Relaxed crystal structures

Ba2NpNbO6 (C2/m), relaxed in r2SCAN:
{"group": "C2/m", "cell": {"a": 10.455, "b": 6.017, "c": 6.102, "beta": 124.91}, "sites": [["Ba", "4i", 0.2467, 0, 0.7393], ["Np", "2a", 0, 0, 0], ["Nb", "2d", 0, 0.5, 0.5], ["O", "4i", 0.2682, 0, 0.211], ["O", "8j", 0.033, 0.2639, 0.3032]]}

UNb2O7 (Cmcm), relaxed in r2SCAN:
{"group": "Cmcm", "cell": {"a": 3.798, "b": 21.182, "c": 6.454}, "sites": [["U", "4c", 0, 0.144, 0.25], ["Nb", "4c", 0, 0.3362, 0.25], ["Nb", "4c", 0, 0.9764, 0.25], ["O", "4c", 0, 0.251, 0.25], ["O", "4c", 0, 0.4523, 0.25], ["O", "4c", 0, 0.8638, 0.25], ["O", "8f", 0, 0.0512, 0.0643], ["O", "8f", 0, 0.3473, 0.5517]]}

ThNb2O7 (Cmcm), relaxed in r2SCAN:
{"group": "Cmcm", "cell": {"a": 3.845, "b": 21.506, "c": 6.505}, "sites": [["Th", "4c", 0, 0.1435, 0.25], ["Nb", "4c", 0, 0.3378, 0.25], ["Nb", "4c", 0, 0.9769, 0.25], ["O", "4c", 0, 0.2546, 0.25], ["O", "4c", 0, 0.4547, 0.25], ["O", "4c", 0, 0.865, 0.25], ["O", "8f", 0, 0.0503, 0.0626], ["O", "8f", 0, 0.3481, 0.547]]}

ThNb2O7 (C2/m), relaxed in r2SCAN:
{"group": "C2/m", "cell": {"a": 15.523, "b": 3.887, "c": 8.336, "beta": 96.24}, "sites": [["Th", "4i", 0.1874, 0, 0.1661], ["Nb", "4i", 0.3909, 0, 0.5215], ["Nb", "4i", 0.4295, 0, 0.1345], ["O", "4i", 0.086, 0, 0.8906], ["O", "4i", 0.1067, 0, 0.4289], ["O", "4i", 0.3023, 0, 0.6652], ["O", "4i", 0.305, 0, 0.0025], ["O", "4i", 0.3323, 0, 0.3097], ["O", "4i", 0.4434, 0, 0.8908], ["O", "4i", 0.4873, 0, 0.3588]]}
